Relaxed structures: P-62m TaN(10-10) on P63/mmc Cr2AlC(0001)

6 cells of TaN(10-10) on 13 of Cr2AlC(0001), with [1-21-9] along [7-5-20]; the film is strained by +1.2% and −1.9% in the plane and +0.6% along its normal. The learned potential PET-MAD placed the film on the substrate, for up to three pairs of terminations. DFT then relaxed up to 6 Å on each side of the interface, with the rest of the substrate held and the rest of the film rigid, and the same atoms of each slab alone.

The interface (26 Al, 26 C, 52 Cr, 54 N and 54 Ta atoms), relaxed in r2SCAN+rVV10:
212
Lattice="-2.8242 9.7834 0 -7.0606 -7.3376 0 0 0 38.4" pbc="T T F"
Al -7.065 -5.701 6.685
Al -5.653 -3.255 6.685
Al -7.065 -0.809 6.685
Al -4.241 -0.809 6.685
Al -1.417 -0.809 6.685
Al -8.477 1.637 6.685
Al -5.653 1.637 6.685
Al -2.829 1.637 6.685
Al -7.065 4.082 6.685
Al -4.241 4.082 6.685
Al -1.417 4.082 6.685
Al -5.653 6.528 6.685
Al -2.829 6.528 6.685
Cr -7.061 -4.073 8.86
Cr -4.237 -4.074 8.86
Cr -8.473 -1.628 8.86
Cr -5.649 -1.628 8.86
Cr -2.824 -1.628 8.86
Cr -7.061 0.818 8.86
Cr -4.237 0.818 8.86
Cr -1.412 0.818 8.86
Cr -8.473 3.264 8.86
Cr -5.649 3.264 8.86
Cr -2.824 3.264 8.86
Cr -4.237 5.71 8.86
Cr -2.824 8.156 8.86
C -7.061 -7.334 9.918
C -5.649 -4.888 9.918
C -7.061 -2.442 9.918
C -4.236 -2.442 9.918
C -8.473 0.004 9.918
C -5.649 0.004 9.918
C -2.824 0.004 9.918
C -7.061 2.45 9.918
C -4.236 2.45 9.918
C -1.412 2.45 9.918
C -5.649 4.895 9.918
C -2.824 4.895 9.918
C -4.236 7.341 9.918
Cr -7.06 -5.704 10.999
Cr -5.647 -3.258 10.999
Cr -7.06 -0.813 10.999
Cr -4.235 -0.813 10.999
Cr -1.411 -0.813 10.999
Cr -8.472 1.633 10.999
Cr -5.647 1.633 10.999
Cr -2.823 1.633 10.999
Cr -7.06 4.079 10.999
Cr -4.235 4.079 10.999
Cr -1.411 4.079 10.999
Cr -5.647 6.525 10.999
Cr -2.823 6.525 10.999
Al -7.071 -4.065 13.079
Al -4.248 -4.081 13.091
Al -8.46 -1.629 13.078
Al -5.649 -1.628 13.089
Al -2.846 -1.634 13.08
Al -7.047 0.826 13.077
Al -4.256 0.799 13.085
Al -1.405 0.819 13.058
Al -5.646 3.246 13.096
Al -8.47 3.279 13.069
Al -2.829 3.275 13.072
Al -4.249 5.693 13.076
Al -2.814 8.154 13.058
Cr -1.395 -0.804 15.115
Cr -2.808 1.636 15.11
Cr -8.434 1.679 15.145
Cr -2.84 6.511 15.115
Cr -7.079 -5.686 15.159
Cr -5.656 -3.245 15.195
Cr -7.037 -0.766 15.194
Cr -4.288 -0.835 15.22
Cr -5.644 1.591 15.227
Cr -7.064 4.052 15.194
Cr -4.214 4.07 15.193
Cr -1.46 4.106 15.178
Cr -5.671 6.484 15.167
C -8.493 0.094 16.137
C -7.046 -7.277 16.164
C -5.666 -4.887 16.248
C -7.11 -2.401 16.227
C -2.788 -0.051 16.152
C -4.189 2.434 16.198
C -1.455 2.426 16.243
C -5.64 4.886 16.245
C -4.223 7.314 16.171
C -4.275 -2.457 16.326
C -7.055 2.435 16.319
C -2.837 4.904 16.295
C -5.665 -0.014 16.391
Cr -7.139 -4.042 17.198
Cr -2.771 -1.679 17.226
Cr -8.531 -1.431 17.237
Cr -2.851 8.248 17.192
Cr -4.232 -4.123 17.299
Cr -4.109 0.819 17.26
Cr -5.584 3.248 17.264
Cr -8.485 3.296 17.326
Cr -4.218 5.735 17.318
Cr -5.765 -1.694 17.387
Cr -1.473 0.698 17.366
Cr -2.788 3.153 17.369
Cr -7.1 0.809 17.461
N -2.827 1.533 18.768
N -0.594 -0.497 18.901
N -8.349 -0.162 18.887
N -4.945 3.568 19.071
N -4.114 -4.142 19.184
N -6.159 -2.11 19.215
Ta -2.646 -0.482 19.442
Ta -3.371 7.212 19.423
Ta -6.134 -4.166 19.497
Ta -8.219 -2.215 19.501
Ta -4.875 1.54 19.501
Ta -6.956 3.593 19.516
Ta -6.943 -7.084 20.695
Ta -7.658 0.644 20.705
Ta -2.022 2.296 20.663
Ta -4.093 4.354 20.715
Ta -3.356 -3.369 20.822
N -7.647 -3.657 20.944
N -1.963 -1.909 20.892
Ta -5.484 -1.33 20.866
N -4.095 0.134 20.898
N -2.669 5.796 20.877
N -5.575 -5.642 20.969
N -6.308 2.117 20.951
Ta -6.21 -4.213 22.418
Ta -8.317 -2.164 22.388
Ta -2.659 -0.511 22.378
Ta -4.792 1.526 22.39
Ta -6.921 3.545 22.409
Ta -3.366 7.225 22.369
N -2.628 1.654 22.547
N -4.052 -4.087 22.618
N -6.18 -2.056 22.638
N -0.511 -0.402 22.567
N -8.282 0 22.575
N -4.754 3.676 22.57
N -5.838 -5.94 23.627
N -7.958 -3.895 23.62
N -2.293 -2.255 23.599
N -4.412 -0.217 23.603
N -6.538 1.813 23.619
N -3.005 5.489 23.6
Ta -4.43 -2.354 23.864
Ta -6.553 -0.316 23.862
Ta -0.911 1.31 23.855
Ta -8.676 1.714 23.858
Ta -3.026 3.354 23.85
Ta -5.139 5.392 23.854
Ta -5.138 -5.217 25.367
N -3.746 -3.754 25.368
Ta -7.256 -3.178 25.367
N -5.864 -1.716 25.368
Ta -1.608 -1.548 25.367
N -0.216 -0.085 25.368
N -7.983 0.322 25.368
Ta -3.726 0.49 25.367
N -2.334 1.953 25.368
Ta -5.844 2.529 25.367
N -4.452 3.991 25.368
Ta -2.314 6.197 25.367
Ta -4.426 -2.346 26.886
Ta -6.545 -0.308 26.886
Ta -0.896 1.322 26.886
Ta -8.663 1.73 26.886
Ta -3.014 3.36 26.886
Ta -5.133 5.399 26.886
N -5.817 -5.914 27.135
N -7.935 -3.876 27.135
N -2.287 -2.245 27.135
N -4.405 -0.207 27.135
N -6.523 1.831 27.135
N -2.993 5.5 27.135
N -4.041 -4.066 28.165
N -6.159 -2.028 28.165
N -0.511 -0.397 28.165
N -8.277 0.011 28.165
N -2.629 1.641 28.165
N -4.747 3.679 28.165
Ta -6.193 -4.185 28.368
Ta -8.311 -2.147 28.368
Ta -2.662 -0.516 28.368
Ta -4.78 1.522 28.368
Ta -6.899 3.56 28.368
Ta -3.368 7.229 28.368
N -5.521 -5.607 29.859
N -7.639 -3.569 29.859
N -1.991 -1.938 29.859
N -4.109 0.1 29.859
N -6.227 2.138 29.859
N -2.697 5.807 29.859
Ta -6.914 -7.05 29.988
Ta -3.384 -3.381 29.988
Ta -5.502 -1.343 29.988
Ta -7.62 0.695 29.988
Ta -1.972 2.325 29.988
Ta -4.09 4.364 29.988
Ta -6.08 -4.063 31.25
Ta -8.198 -2.025 31.25
Ta -2.55 -0.394 31.25
Ta -4.668 1.644 31.25
Ta -6.786 3.682 31.25
Ta -3.256 7.351 31.25
N -4.143 -4.17 31.673
N -6.261 -2.132 31.673
N -0.612 -0.501 31.673
N -8.379 -0.094 31.673
N -2.73 1.537 31.673
N -4.849 3.575 31.673

The strained slab of P-62m TaN(10-10) alone (54 N and 54 Ta atoms), relaxed in r2SCAN+rVV10:
108
Lattice="-2.8242 9.7834 0 -7.0606 -7.3376 0 0 0 25.92" pbc="T T F"
N -4.275 -4.25 6.576
N -6.393 -2.212 6.576
N -0.745 -0.581 6.576
N -8.511 -0.174 6.576
N -2.863 1.457 6.576
N -4.981 3.495 6.576
Ta -6.121 -4.049 7.115
Ta -8.239 -2.011 7.115
Ta -2.59 -0.381 7.115
Ta -4.709 1.658 7.115
Ta -6.827 3.696 7.115
Ta -3.296 7.365 7.115
Ta -6.954 -7.043 8.319
Ta -3.424 -3.374 8.319
Ta -5.542 -1.336 8.319
Ta -7.66 0.703 8.319
Ta -2.012 2.333 8.319
Ta -4.13 4.371 8.319
N -5.569 -5.6 8.53
N -7.688 -3.562 8.53
N -2.039 -1.932 8.53
N -4.157 0.107 8.53
N -6.275 2.145 8.53
N -2.745 5.814 8.53
Ta -6.221 -4.157 9.981
Ta -8.34 -2.119 9.981
Ta -2.691 -0.488 9.981
Ta -4.809 1.55 9.981
Ta -6.928 3.588 9.98
Ta -3.397 7.257 9.981
N -4.053 -4.022 10.165
N -6.171 -1.984 10.165
N -0.522 -0.354 10.165
N -8.289 0.054 10.165
N -2.641 1.685 10.165
N -4.759 3.723 10.165
N -5.847 -5.889 11.202
N -7.965 -3.851 11.202
N -2.317 -2.221 11.202
N -4.435 -0.182 11.202
N -6.553 1.856 11.202
N -3.023 5.524 11.202
Ta -4.449 -2.314 11.454
Ta -6.568 -0.276 11.454
Ta -0.919 1.355 11.454
Ta -8.686 1.762 11.454
Ta -3.037 3.393 11.454
Ta -5.156 5.431 11.454
Ta -5.153 -5.176 12.959
N -3.761 -3.713 12.959
Ta -7.271 -3.138 12.959
N -5.879 -1.675 12.959
Ta -1.623 -1.507 12.959
N -0.231 -0.045 12.959
N -7.997 0.363 12.959
Ta -3.741 0.531 12.959
N -2.349 1.994 12.959
Ta -5.859 2.57 12.959
N -4.467 4.032 12.959
Ta -2.329 6.238 12.959
Ta -4.441 -2.306 14.478
Ta -6.559 -0.267 14.478
Ta -0.911 1.363 14.478
Ta -8.678 1.771 14.478
Ta -3.029 3.401 14.478
Ta -5.147 5.44 14.478
N -5.832 -5.873 14.726
N -7.95 -3.835 14.726
N -2.301 -2.204 14.726
N -4.42 -0.166 14.726
N -6.538 1.872 14.726
N -3.007 5.541 14.726
N -4.056 -4.025 15.756
N -6.174 -1.987 15.756
N -0.525 -0.356 15.756
N -8.292 0.052 15.756
N -2.644 1.682 15.756
N -4.762 3.72 15.756
Ta -6.207 -4.144 15.959
Ta -8.326 -2.106 15.959
Ta -2.677 -0.475 15.959
Ta -4.795 1.563 15.959
Ta -6.914 3.601 15.959
Ta -3.383 7.27 15.959
N -5.536 -5.566 17.451
N -7.654 -3.528 17.451
N -2.006 -1.897 17.451
N -4.124 0.141 17.451
N -6.242 2.179 17.451
N -2.712 5.848 17.451
Ta -6.929 -7.009 17.579
Ta -3.399 -3.341 17.579
Ta -5.517 -1.302 17.579
Ta -7.635 0.736 17.579
Ta -1.987 2.366 17.579
Ta -4.105 4.405 17.579
Ta -6.095 -4.022 18.841
Ta -8.213 -1.984 18.841
Ta -2.564 -0.353 18.841
Ta -4.683 1.685 18.841
Ta -6.801 3.723 18.841
Ta -3.27 7.392 18.841
N -4.157 -4.129 19.264
N -6.276 -2.091 19.264
N -0.627 -0.461 19.264
N -8.394 -0.053 19.264
N -2.745 1.578 19.264
N -4.863 3.616 19.264

The interface (26 Al, 26 C, 52 Cr, 54 N and 54 Ta atoms), relaxed in r2SCAN+rVV10:
212
Lattice="-2.8242 9.7834 0 -7.0606 -7.3376 0 0 0 38.4" pbc="T T F"
Al -7.065 -5.701 6.971
Al -5.653 -3.255 6.971
Al -7.065 -0.809 6.971
Al -4.241 -0.809 6.971
Al -1.417 -0.809 6.971
Al -8.477 1.637 6.971
Al -5.653 1.637 6.971
Al -2.829 1.637 6.971
Al -7.065 4.082 6.971
Al -4.241 4.082 6.971
Al -1.417 4.082 6.971
Al -5.653 6.528 6.971
Al -2.829 6.528 6.971
Cr -7.061 -4.073 9.146
Cr -4.237 -4.074 9.146
Cr -8.473 -1.628 9.146
Cr -5.649 -1.628 9.146
Cr -2.824 -1.628 9.146
Cr -7.061 0.818 9.146
Cr -4.237 0.818 9.146
Cr -1.412 0.818 9.146
Cr -8.473 3.264 9.146
Cr -5.649 3.264 9.146
Cr -2.824 3.264 9.146
Cr -4.237 5.71 9.146
Cr -2.824 8.156 9.146
C -7.061 -7.334 10.204
C -5.649 -4.888 10.204
C -7.061 -2.442 10.204
C -4.236 -2.442 10.204
C -8.473 0.004 10.204
C -5.649 0.004 10.204
C -2.824 0.004 10.204
C -7.061 2.45 10.204
C -4.236 2.45 10.204
C -1.412 2.45 10.204
C -5.649 4.895 10.204
C -2.824 4.895 10.204
C -4.236 7.341 10.204
Cr -7.06 -5.704 11.285
Cr -5.647 -3.258 11.285
Cr -7.06 -0.813 11.285
Cr -4.235 -0.813 11.285
Cr -1.411 -0.813 11.285
Cr -8.472 1.633 11.285
Cr -5.647 1.633 11.285
Cr -2.823 1.633 11.285
Cr -7.06 4.079 11.285
Cr -4.235 4.079 11.285
Cr -1.411 4.079 11.285
Cr -5.647 6.525 11.285
Cr -2.823 6.525 11.285
Al -7.054 -4.079 13.365
Al -4.248 -4.083 13.376
Al -5.666 -1.659 13.363
Al -8.474 -1.635 13.357
Al -2.815 -1.635 13.354
Al -7.069 0.8 13.373
Al -4.238 0.819 13.358
Al -1.403 0.823 13.368
Al -8.474 3.267 13.375
Al -5.652 3.267 13.367
Al -2.814 3.262 13.355
Al -4.219 5.706 13.358
Al -2.818 8.149 13.364
Cr -4.247 -0.846 15.412
Cr -1.417 -0.814 15.427
Cr -5.657 1.625 15.431
Cr -2.85 1.659 15.433
Cr -4.212 4.069 15.44
Cr -5.611 6.508 15.433
Cr -7.024 -5.666 15.505
Cr -5.68 -3.325 15.49
Cr -7.102 -0.875 15.463
Cr -8.492 1.652 15.463
Cr -7.082 4.052 15.484
Cr -1.361 4.1 15.452
Cr -2.788 6.554 15.477
C -5.663 -0.041 16.434
C -7.04 -7.302 16.541
C -4.184 -2.489 16.456
C -2.891 -0.02 16.497
C -7.079 2.433 16.535
C -4.245 2.439 16.534
C -1.398 2.482 16.514
C -5.574 4.867 16.503
C -2.8 4.944 16.503
C -4.238 7.376 16.537
C -5.646 -4.897 16.629
C -7.08 -2.49 16.638
C -8.484 -0.001 16.56
Cr -1.496 0.82 17.419
Cr -4.155 -4.106 17.52
Cr -5.604 -1.679 17.503
Cr -7.064 0.768 17.506
Cr -2.774 3.347 17.518
Cr -4.166 5.76 17.538
Cr -2.837 -1.623 17.577
Cr -4.319 0.779 17.571
Cr -5.652 3.244 17.588
Cr -2.821 8.229 17.609
Cr -8.444 3.289 17.72
Cr -8.446 -1.737 17.77
Cr -7.196 -4.122 17.934
N -1.629 3.956 19.238
N -6.492 -5.357 19.51
N -7.033 2.634 19.475
N -3.778 5.932 19.544
N -2.884 -1.622 19.607
N -4.725 0.655 19.59
Ta -4.321 -2.955 19.676
Ta -6.279 -0.778 19.661
Ta -0.761 0.5 19.694
Ta -8.414 1.087 19.685
Ta -3.113 2.231 19.65
Ta -5.135 4.519 19.698
Ta -7.238 -3.999 20.925
Ta -2.267 5.354 20.871
Ta -7.904 3.804 21.021
Ta -4.349 7.395 20.982
Ta -3.607 -0.311 21.129
Ta -5.746 1.786 21.11
N -7.172 -1.836 21.224
N -5.104 -3.866 21.335
N -2.217 7.493 21.303
N -1.502 -0.262 21.431
N -3.652 1.81 21.542
N -5.801 3.868 21.475
N -1.86 3.683 22.242
N -6.829 -5.695 22.277
N -3.279 -2.08 22.305
N -5.424 -0.022 22.292
N -7.551 2.032 22.279
N -3.976 5.697 22.279
Ta -7.557 -0.13 22.543
Ta -5.447 -2.156 22.556
Ta -1.865 1.543 22.61
Ta -9.651 1.919 22.585
Ta -3.984 3.597 22.618
Ta -6.132 5.613 22.602
Ta -6.136 -4.998 24.062
N -4.745 -3.541 24.082
Ta -8.25 -2.965 24.05
N -6.86 -1.514 24.064
Ta -2.594 -1.336 24.071
N -1.189 0.122 24.092
N -8.961 0.519 24.072
Ta -4.717 0.707 24.068
N -3.304 2.171 24.107
Ta -6.84 2.745 24.062
N -5.437 4.207 24.101
Ta -3.302 6.41 24.06
Ta -5.416 -2.136 25.574
Ta -7.534 -0.098 25.574
Ta -1.885 1.533 25.574
Ta -9.652 1.94 25.574
Ta -4.003 3.571 25.574
Ta -6.122 5.609 25.574
N -6.805 -5.708 25.852
N -3.274 -2.039 25.852
N -5.393 -0.001 25.852
N -7.511 2.037 25.852
N -1.862 3.668 25.852
N -3.98 5.706 25.852
N -5.039 -3.874 26.81
N -7.158 -1.836 26.81
N -1.509 -0.205 26.81
N -3.627 1.833 26.81
N -5.746 3.871 26.81
N -2.215 7.54 26.81
Ta -7.177 -3.975 27.096
Ta -3.647 -0.306 27.096
Ta -5.765 1.732 27.096
Ta -7.883 3.77 27.096
Ta -2.235 5.401 27.096
Ta -4.353 7.439 27.096
N -6.484 -5.376 28.615
Ta -4.359 -3.166 28.581
N -2.954 -1.707 28.615
Ta -6.477 -1.128 28.581
N -5.072 0.331 28.615
Ta -0.828 0.502 28.581
Ta -8.595 0.91 28.581
N -7.19 2.369 28.615
Ta -2.947 2.541 28.581
N -1.542 4 28.615
Ta -5.065 4.579 28.581
N -3.66 6.038 28.615
Ta -7.135 -3.933 30.113
Ta -3.605 -0.264 30.113
Ta -5.723 1.774 30.113
Ta -7.841 3.813 30.113
Ta -2.193 5.443 30.113
Ta -4.311 7.481 30.113
N -4.997 -3.829 30.458
N -7.115 -1.79 30.458
N -1.466 -0.16 30.458
N -9.233 0.248 30.458
N -3.585 1.878 30.458
N -5.703 3.917 30.458
N -6.727 -5.625 31.418
Ta -5.253 -1.97 31.389
N -3.196 -1.957 31.418
Ta -7.371 0.068 31.389
N -5.315 0.081 31.418
Ta -1.723 1.699 31.389
Ta -9.489 2.106 31.389
N -7.433 2.12 31.418
Ta -3.841 3.737 31.389
N -1.784 3.75 31.418
Ta -5.959 5.775 31.389
N -3.903 5.788 31.418

The strained slab of P-62m TaN(10-10) alone (54 N and 54 Ta atoms), relaxed in r2SCAN+rVV10:
108
Lattice="-2.8242 9.7834 0 -7.0606 -7.3376 0 0 0 25.6" pbc="T T F"
Ta -4.271 -3.114 6.916
Ta -6.389 -1.076 6.916
Ta -0.74 0.554 6.916
Ta -8.507 0.962 6.916
Ta -2.858 2.593 6.916
Ta -4.977 4.631 6.916
N -6.476 -5.407 6.987
N -2.945 -1.738 6.986
N -5.064 0.3 6.987
N -7.182 2.338 6.987
N -1.533 3.969 6.987
N -3.652 6.007 6.987
Ta -7.158 -3.998 8.361
Ta -3.628 -0.329 8.361
Ta -5.746 1.709 8.361
Ta -7.865 3.747 8.361
Ta -2.216 5.378 8.361
Ta -4.334 7.416 8.361
N -4.979 -3.854 8.635
N -7.097 -1.815 8.635
N -1.448 -0.185 8.635
N -9.215 0.223 8.635
N -3.567 1.853 8.635
N -5.685 3.892 8.635
N -6.761 -5.705 9.671
N -3.231 -2.037 9.671
N -5.349 0.002 9.671
N -7.467 2.04 9.671
N -1.819 3.67 9.671
N -3.937 5.708 9.671
Ta -5.364 -2.133 9.908
Ta -7.483 -0.094 9.908
Ta -1.834 1.536 9.908
Ta -9.601 1.944 9.908
Ta -3.952 3.574 9.908
Ta -6.071 5.612 9.908
Ta -6.078 -4.998 11.426
N -4.681 -3.544 11.414
Ta -8.196 -2.96 11.426
N -6.799 -1.506 11.414
Ta -2.548 -1.329 11.426
N -1.15 0.125 11.414
N -8.917 0.533 11.414
Ta -4.666 0.709 11.426
N -3.269 2.163 11.414
Ta -6.784 2.747 11.426
N -5.387 4.201 11.414
Ta -3.254 6.416 11.426
Ta -5.374 -2.142 12.916
Ta -7.492 -0.104 12.916
Ta -1.844 1.526 12.916
Ta -9.61 1.934 12.916
Ta -3.962 3.565 12.916
Ta -6.08 5.603 12.916
N -6.763 -5.714 13.194
N -3.233 -2.046 13.194
N -5.351 -0.007 13.194
N -7.469 2.031 13.194
N -1.821 3.661 13.194
N -3.939 5.7 13.194
N -4.998 -3.88 14.152
N -7.116 -1.842 14.152
N -1.468 -0.211 14.152
N -9.234 0.196 14.152
N -3.586 1.827 14.152
N -5.704 3.865 14.152
Ta -7.136 -3.981 14.438
Ta -3.605 -0.313 14.438
Ta -5.723 1.726 14.438
Ta -7.842 3.764 14.438
Ta -2.193 5.394 14.438
Ta -4.311 7.433 14.438
Ta -4.317 -3.173 15.923
Ta -6.435 -1.134 15.923
Ta -0.787 0.496 15.923
Ta -8.554 0.904 15.923
Ta -2.905 2.534 15.923
Ta -5.023 4.573 15.923
N -6.443 -5.382 15.957
N -2.913 -1.713 15.957
N -5.031 0.325 15.957
N -7.149 2.363 15.957
N -1.5 3.994 15.957
N -3.619 6.032 15.957
Ta -7.093 -3.939 17.455
Ta -3.563 -0.27 17.455
Ta -5.681 1.768 17.455
Ta -7.799 3.806 17.455
Ta -2.151 5.437 17.455
Ta -4.269 7.475 17.455
N -4.955 -3.835 17.8
N -7.074 -1.797 17.8
N -1.425 -0.166 17.8
N -9.192 0.242 17.8
N -3.543 1.872 17.8
N -5.661 3.91 17.8
Ta -5.211 -1.976 18.731
Ta -7.33 0.062 18.731
Ta -1.681 1.692 18.731
Ta -9.448 2.1 18.731
Ta -3.799 3.731 18.731
Ta -5.917 5.769 18.731
N -6.685 -5.632 18.76
N -3.155 -1.963 18.76
N -5.273 0.075 18.76
N -7.391 2.114 18.76
N -1.743 3.744 18.76
N -3.861 5.782 18.76

The interface (26 Al, 26 C, 52 Cr, 54 N and 54 Ta atoms), relaxed in r2SCAN+rVV10:
212
Lattice="-2.8242 9.7834 0 -7.0606 -7.3376 0 0 0 38.4" pbc="T T F"
Al -7.065 -5.701 6.835
Al -5.653 -3.255 6.835
Al -7.065 -0.809 6.835
Al -4.241 -0.809 6.835
Al -1.417 -0.809 6.835
Al -8.477 1.637 6.835
Al -5.653 1.637 6.835
Al -2.829 1.637 6.835
Al -7.065 4.082 6.835
Al -4.241 4.082 6.835
Al -1.417 4.082 6.835
Al -5.653 6.528 6.835
Al -2.829 6.528 6.835
Cr -7.061 -4.073 9.011
Cr -4.237 -4.074 9.011
Cr -8.473 -1.628 9.011
Cr -5.649 -1.628 9.011
Cr -2.824 -1.628 9.011
Cr -7.061 0.818 9.011
Cr -4.237 0.818 9.011
Cr -1.412 0.818 9.011
Cr -8.473 3.264 9.011
Cr -5.649 3.264 9.011
Cr -2.824 3.264 9.011
Cr -4.237 5.71 9.011
Cr -2.824 8.156 9.011
C -7.061 -7.334 10.069
C -5.649 -4.888 10.069
C -7.061 -2.442 10.069
C -4.236 -2.442 10.069
C -8.473 0.004 10.069
C -5.649 0.004 10.069
C -2.824 0.004 10.069
C -7.061 2.45 10.069
C -4.236 2.45 10.069
C -1.412 2.45 10.069
C -5.649 4.895 10.069
C -2.824 4.895 10.069
C -4.236 7.341 10.069
Cr -7.06 -5.704 11.15
Cr -5.647 -3.258 11.15
Cr -7.06 -0.813 11.15
Cr -4.235 -0.813 11.15
Cr -1.411 -0.813 11.15
Cr -8.472 1.633 11.15
Cr -5.647 1.633 11.15
Cr -2.823 1.633 11.15
Cr -7.06 4.079 11.15
Cr -4.235 4.079 11.15
Cr -1.411 4.079 11.15
Cr -5.647 6.525 11.15
Cr -2.823 6.525 11.15
Al -7.065 -4.083 13.237
Al -4.23 -4.079 13.232
Al -8.497 -1.636 13.224
Al -5.651 -1.644 13.228
Al -2.803 -1.626 13.221
Al -7.067 0.799 13.221
Al -4.213 0.82 13.209
Al -1.408 0.818 13.242
Al -8.465 3.251 13.237
Al -5.634 3.277 13.219
Al -2.834 3.266 13.236
Al -4.233 5.712 13.23
Al -2.835 8.153 13.236
Cr -7.02 -5.728 15.338
Cr -5.661 -3.308 15.305
Cr -7.117 -0.889 15.281
Cr -4.178 -0.79 15.283
Cr -8.503 1.598 15.312
Cr -2.843 1.639 15.336
Cr -5.599 1.657 15.261
Cr -7.032 4.073 15.305
Cr -4.252 4.12 15.34
Cr -1.411 4.08 15.323
Cr -5.628 6.548 15.318
Cr -1.41 -0.783 15.365
Cr -2.843 6.547 15.356
C -5.608 -0.02 16.247
C -4.218 -2.436 16.338
C -7.002 2.409 16.288
C -5.607 -4.921 16.417
C -7.102 -2.504 16.441
C -8.516 -0.068 16.439
C -9.852 2.411 16.441
C -4.274 2.475 16.416
C -1.366 2.452 16.371
C -5.646 4.911 16.437
C -2.821 4.932 16.403
C -4.271 7.436 16.426
C -2.85 0.092 16.466
Cr -7.02 0.736 17.223
Cr -5.648 -1.638 17.265
Cr -2.832 3.283 17.336
Cr -4.202 -4.029 17.419
Cr -1.35 0.873 17.423
Cr -8.334 3.17 17.426
Cr -6.978 -4.151 17.516
Cr -2.916 -1.509 17.489
Cr -4.355 0.877 17.528
Cr -5.667 3.281 17.518
Cr -4.258 5.855 17.477
Cr -8.511 -1.727 17.591
Cr -2.831 8.098 17.585
N -7.362 3.255 19.444
N -3.781 6.832 19.442
Ta -5.218 -0.92 19.516
Ta -7.381 1.156 19.533
Ta -6.738 -6.609 19.578
N -6.709 -4.477 19.591
Ta -3.111 -3.05 19.573
N -3.091 -0.961 19.577
N -5.157 1.153 19.574
Ta -1.728 2.699 19.568
Ta -3.777 4.665 19.558
N -1.684 4.903 19.62
N -4.933 -2.726 20.639
N -7.025 -0.668 20.627
N -9.18 1.35 20.63
N -5.602 4.967 20.65
N -1.441 0.915 20.695
N -3.498 2.917 20.694
Ta -4.917 -4.851 20.837
Ta -7.042 -2.797 20.894
Ta -1.4 -1.21 20.882
Ta -3.519 0.816 20.927
Ta -5.614 2.873 20.875
Ta -2.087 6.563 20.879
N -6.364 -4.236 22.383
N -8.477 -2.192 22.398
Ta -4.251 -2.043 22.428
N -2.841 -0.599 22.405
Ta -6.358 0.003 22.43
N -4.956 1.449 22.405
Ta -0.708 1.641 22.442
Ta -8.482 2.053 22.414
N -7.073 3.497 22.369
Ta -2.813 3.675 22.442
Ta -4.937 5.699 22.421
N -3.539 7.162 22.384
Ta -4.942 -4.887 23.881
Ta -7.055 -2.843 23.898
Ta -1.41 -1.222 23.893
Ta -3.527 0.818 23.907
Ta -5.649 2.859 23.894
Ta -2.115 6.532 23.894
N -4.927 -2.757 24.199
N -7.048 -0.708 24.201
N -1.396 0.915 24.203
N -9.161 1.33 24.19
N -3.516 2.955 24.203
N -5.634 4.993 24.192
N -6.685 -4.584 25.145
N -3.155 -0.915 25.145
N -5.273 1.123 25.145
N -7.391 3.161 25.145
N -1.742 4.792 25.145
N -3.861 6.83 25.145
Ta -6.708 -6.72 25.422
Ta -3.178 -3.051 25.422
Ta -5.296 -1.013 25.422
Ta -7.414 1.025 25.422
Ta -1.766 2.656 25.422
Ta -3.884 4.694 25.422
Ta -6 -3.867 26.921
N -4.611 -2.423 26.939
Ta -8.118 -1.829 26.921
N -6.729 -0.385 26.939
Ta -2.47 -0.198 26.921
N -1.081 1.246 26.939
N -8.847 1.654 26.939
Ta -4.588 1.84 26.921
N -3.199 3.284 26.939
Ta -6.706 3.878 26.921
N -5.317 5.322 26.939
Ta -3.176 7.547 26.921
Ta -6.694 -6.707 28.438
Ta -3.164 -3.039 28.438
Ta -5.282 -1 28.438
Ta -7.4 1.038 28.438
Ta -1.752 2.668 28.438
Ta -3.87 4.707 28.438
N -6.67 -4.564 28.677
N -3.14 -0.895 28.677
N -5.258 1.143 28.677
N -7.376 3.181 28.677
N -1.728 4.812 28.677
N -3.846 6.85 28.677
N -4.886 -2.708 29.755
N -7.004 -0.669 29.755
N -1.355 0.961 29.755
N -9.122 1.369 29.755
N -3.474 2.999 29.755
N -5.592 5.037 29.755
Ta -4.965 -4.91 29.99
Ta -7.083 -2.872 29.99
Ta -1.434 -1.242 29.99
Ta -3.553 0.797 29.99
Ta -5.671 2.835 29.99
Ta -2.14 6.504 29.99
N -6.456 -4.344 31.345
N -2.926 -0.675 31.345
N -5.044 1.363 31.345
N -7.162 3.401 31.345
N -1.514 5.032 31.345
N -3.632 7.07 31.345
Ta -4.226 -2.03 31.499
Ta -6.344 0.009 31.499
Ta -0.696 1.639 31.499
Ta -8.463 2.047 31.499
Ta -2.814 3.677 31.499
Ta -4.932 5.716 31.499
